Relaxed surfaces of ThSrNi4Ge2As2 (P4/mmm)

Miller indices refer to the conventional cell with roughly a = 4.1 Å, c = 10.2 Å. A slab's termination, or an adsorbate's site, needn't be the most stable one. Unless it was free, the lattice is the bulk crystal's, which may come from another functional.

A (001) slab (4 As, 4 Ge, 8 Ni, 2 Sr and 2 Th atoms), relaxed in r2SCAN:
20
Lattice="5.8611 0 0 0 5.8611 0 0 0 25.7518" pbc="T T F"
Sr 2.931 0 8.141
As 0 0 9.299
As 2.931 2.931 9.299
Ni 1.468 1.463 10.454
Ni 4.393 1.463 10.454
Ni 1.468 4.398 10.454
Ni 4.393 4.398 10.454
Ge 2.931 0 11.595
Ge 0 2.931 11.578
Th 0 0 12.876
Th 2.931 2.931 12.876
Ge 2.931 0 14.174
Ge 0 2.931 14.157
Ni 1.463 1.468 15.298
Ni 4.398 1.468 15.298
Ni 1.463 4.393 15.298
Ni 4.398 4.393 15.298
As 0 0 16.453
As 2.931 2.931 16.453
Sr 0 2.931 17.611

A (001) slab with H added as an adsorbate (8 As, 8 Ge, 1 H, 16 Ni, 4 Sr and 4 Th atoms), relaxed in r2SCAN with the first 22 atoms held:
41
Lattice="5.8611 5.8611 0 -5.8611 5.8611 0 0 0 25.7518" pbc="T T F"
Sr -2.931 5.861 6.891
Sr 2.931 5.861 6.891
As 0 0 8.049
As -2.931 2.931 8.049
As 2.931 2.931 8.049
As 0 5.861 8.049
Ni -4.393 4.398 9.204
Ni -1.468 4.398 9.204
Ni 1.468 4.398 9.204
Ni 4.393 4.398 9.204
Ni -4.393 7.324 9.204
Ni -1.468 7.324 9.204
Ni 1.468 7.324 9.204
Ni 4.393 7.324 9.204
Ge 0 2.931 10.328
Ge -2.931 5.861 10.345
Ge 2.931 5.861 10.345
Ge 0 8.792 10.328
Th 0 0 11.626
Th -2.931 2.931 11.626
Th 2.931 2.931 11.626
Th 0 5.861 11.626
Ge -0.083 2.963 12.905
Ge 2.914 5.861 12.915
Ge -0.083 8.759 12.905
Ge -3.016 5.861 12.962
Ni 1.559 1.713 13.989
Ni 1.39 4.422 14.02
Ni 1.39 7.301 14.02
Ni 1.559 10.009 13.989
Ni -1.529 4.441 14.085
Ni 4.563 4.602 14.127
Ni 4.563 7.12 14.127
Ni -1.529 7.281 14.085
H 4.107 5.861 15.022
As 3.016 3.086 15.196
As -5.382 5.861 15.228
As 3.016 8.636 15.196
As -0.039 5.861 15.253
Sr 0.074 2.941 16.363
Sr 0.074 8.781 16.363

A (001) slab with H added as an adsorbate (8 As, 8 Ge, 1 H, 16 Ni, 4 Sr and 4 Th atoms), relaxed in r2SCAN with the first 22 atoms held:
41
Lattice="5.8611 5.8611 0 -5.8611 5.8611 0 0 0 25.7518" pbc="T T F"
Sr -2.931 5.861 6.891
Sr 2.931 5.861 6.891
As 0 0 8.049
As -2.931 2.931 8.049
As 2.931 2.931 8.049
As 0 5.861 8.049
Ni -4.393 4.398 9.204
Ni -1.468 4.398 9.204
Ni 1.468 4.398 9.204
Ni 4.393 4.398 9.204
Ni -4.393 7.324 9.204
Ni -1.468 7.324 9.204
Ni 1.468 7.324 9.204
Ni 4.393 7.324 9.204
Ge 0 2.931 10.328
Ge -2.931 5.861 10.345
Ge 2.931 5.861 10.345
Ge 0 8.792 10.328
Th 0 0 11.626
Th -2.931 2.931 11.626
Th 2.931 2.931 11.626
Th 0 5.861 11.626
Ge -0.038 2.968 12.922
Ge -2.949 5.88 12.939
Ge 2.934 5.858 12.92
Ge -0.047 8.839 12.876
Ni 1.427 7.364 13.902
Ni -1.388 1.394 14.043
Ni 1.427 1.504 14.03
Ni 1.536 4.319 14.043
Ni -1.373 7.28 14.024
Ni 1.511 10.165 14.024
Ni 4.377 4.415 14.089
Ni -1.516 4.447 14.192
As -5.787 5.813 15.209
As 0.142 5.865 15.199
As 2.927 8.65 15.199
As -2.883 8.717 15.209
H -1.717 4.648 15.653
Sr 0.034 2.897 16.357
Sr 0.026 8.765 16.364

A (001) slab (8 As, 8 Ge, 16 Ni, 4 Sr and 4 Th atoms), relaxed in r2SCAN with the first 22 atoms held:
40
Lattice="5.8611 5.8611 0 -5.8611 5.8611 0 0 0 25.7518" pbc="T T F"
Sr -2.931 5.861 6.891
Sr 2.931 5.861 6.891
As 0 0 8.049
As -2.931 2.931 8.049
As 2.931 2.931 8.049
As 0 5.861 8.049
Ni -4.393 4.398 9.204
Ni -1.468 4.398 9.204
Ni 1.468 4.398 9.204
Ni 4.393 4.398 9.204
Ni -4.393 7.324 9.204
Ni -1.468 7.324 9.204
Ni 1.468 7.324 9.204
Ni 4.393 7.324 9.204
Ge 0 2.931 10.328
Ge -2.931 5.861 10.345
Ge 2.931 5.861 10.345
Ge 0 8.792 10.328
Th 0 0 11.626
Th -2.931 2.931 11.626
Th 2.931 2.931 11.626
Th 0 5.861 11.626
Ge -0.009 2.936 12.887
Ge -0.009 8.786 12.887
Ge -2.941 5.861 12.963
Ge 2.932 5.861 12.962
Ni 1.546 1.609 14.043
Ni 1.342 4.474 14.046
Ni 1.342 7.248 14.046
Ni 1.546 10.113 14.043
Ni -1.337 1.382 14.051
Ni -1.547 4.284 14.054
Ni -1.547 7.438 14.054
Ni -1.337 10.34 14.051
As 2.937 3.105 15.215
As -5.677 5.861 15.204
As -0.164 5.861 15.22
As 2.937 8.617 15.215
Sr 0.004 2.929 16.367
Sr 0.004 8.793 16.367

A (001) slab with CO added as an adsorbate (8 As, 1 C, 8 Ge, 16 Ni, 1 O, 4 Sr and 4 Th atoms), relaxed in r2SCAN with the first 22 atoms held:
42
Lattice="5.8611 5.8611 0 -5.8611 5.8611 0 0 0 25.7518" pbc="T T F"
Sr -2.931 5.861 6.891
Sr 2.931 5.861 6.891
As 0 0 8.049
As -2.931 2.931 8.049
As 2.931 2.931 8.049
As 0 5.861 8.049
Ni -4.393 4.398 9.204
Ni -1.468 4.398 9.204
Ni 1.468 4.398 9.204
Ni 4.393 4.398 9.204
Ni -4.393 7.324 9.204
Ni -1.468 7.324 9.204
Ni 1.468 7.324 9.204
Ni 4.393 7.324 9.204
Ge 0 2.931 10.328
Ge -2.931 5.861 10.345
Ge 2.931 5.861 10.345
Ge 0 8.792 10.328
Th 0 0 11.626
Th -2.931 2.931 11.626
Th 2.931 2.931 11.626
Th 0 5.861 11.626
Ge 0.124 2.916 12.946
Ge -2.845 5.861 12.869
Ge 2.931 5.861 12.938
Ge 0.124 8.806 12.946
Ni -1.702 1.782 13.838
Ni -1.702 9.94 13.838
Ni -1.413 4.366 14.046
Ni -1.413 7.357 14.046
Ni 1.486 4.452 14.134
Ni 1.486 7.271 14.134
Ni -4.34 4.637 14.302
Ni -4.34 7.085 14.302
As 5.282 5.861 14.867
As -2.99 2.994 15.307
As -0.02 5.861 15.256
As -2.99 8.728 15.307
C -4.15 5.861 15.722
Sr -0.058 2.804 16.371
Sr -0.058 8.918 16.371
O -4.036 5.861 16.921

A (001) slab with CO added as an adsorbate (8 As, 1 C, 8 Ge, 16 Ni, 1 O, 4 Sr and 4 Th atoms), relaxed in r2SCAN with the first 22 atoms held:
42
Lattice="5.8611 5.8611 0 -5.8611 5.8611 0 0 0 25.7518" pbc="T T F"
Sr -2.931 5.861 6.891
Sr 2.931 5.861 6.891
As 0 0 8.049
As -2.931 2.931 8.049
As 2.931 2.931 8.049
As 0 5.861 8.049
Ni -4.393 4.398 9.204
Ni -1.468 4.398 9.204
Ni 1.468 4.398 9.204
Ni 4.393 4.398 9.204
Ni -4.393 7.324 9.204
Ni -1.468 7.324 9.204
Ni 1.468 7.324 9.204
Ni 4.393 7.324 9.204
Ge 0 2.931 10.328
Ge -2.931 5.861 10.345
Ge 2.931 5.861 10.345
Ge 0 8.792 10.328
Th 0 0 11.626
Th -2.931 2.931 11.626
Th 2.931 2.931 11.626
Th 0 5.861 11.626
Ge -0.017 2.985 12.908
Ge 2.957 5.887 12.948
Ge 0.045 8.809 12.9
Ge -2.935 5.897 12.969
Ni 1.235 1.343 14.006
Ni -1.274 7.235 14.018
Ni -1.553 10.123 14.018
Ni -1.52 1.597 14.076
Ni -4.432 4.447 14.094
Ni -1.455 4.44 14.104
Ni 1.536 4.371 14.051
Ni 1.512 7.381 14.09
As -2.975 8.576 15.038
As 5.684 5.81 15.208
As -2.954 3.02 15.272
As 0.108 5.825 15.252
Sr -0.099 8.774 16.447
Sr 0.089 2.899 16.455
C 2.622 2.941 17.549
O -2.199 8.841 18.102

A (001) slab with CO added as an adsorbate (8 As, 1 C, 8 Ge, 16 Ni, 1 O, 4 Sr and 4 Th atoms), relaxed in r2SCAN with the first 22 atoms held:
42
Lattice="5.8611 5.8611 0 -5.8611 5.8611 0 0 0 25.7518" pbc="T T F"
Sr -2.931 5.861 6.891
Sr 2.931 5.861 6.891
As 0 0 8.049
As -2.931 2.931 8.049
As 2.931 2.931 8.049
As 0 5.861 8.049
Ni -4.393 4.398 9.204
Ni -1.468 4.398 9.204
Ni 1.468 4.398 9.204
Ni 4.393 4.398 9.204
Ni -4.393 7.324 9.204
Ni -1.468 7.324 9.204
Ni 1.468 7.324 9.204
Ni 4.393 7.324 9.204
Ge 0 2.931 10.328
Ge -2.931 5.861 10.345
Ge 2.931 5.861 10.345
Ge 0 8.792 10.328
Th 0 0 11.626
Th -2.931 2.931 11.626
Th 2.931 2.931 11.626
Th 0 5.861 11.626
Ge -0.04 3.051 12.882
Ge -2.972 5.83 12.927
Ge 2.918 5.928 12.927
Ge -0.148 8.844 12.957
Ni 1.562 1.681 13.831
Ni -1.195 1.34 13.966
Ni 1.279 7.29 13.988
Ni 1.619 9.973 13.962
Ni -1.559 4.384 14.115
Ni 1.543 4.376 14.067
Ni -1.488 7.24 14.08
Ni 4.212 4.661 14.539
As -5.405 5.85 15.049
As 3.015 8.533 15.131
As -0.026 5.775 15.234
As -2.941 8.641 15.316
C 3.9 5.209 16.147
Sr 0.012 2.836 16.364
Sr 0.118 8.723 16.351
O 3.636 5.59 17.218
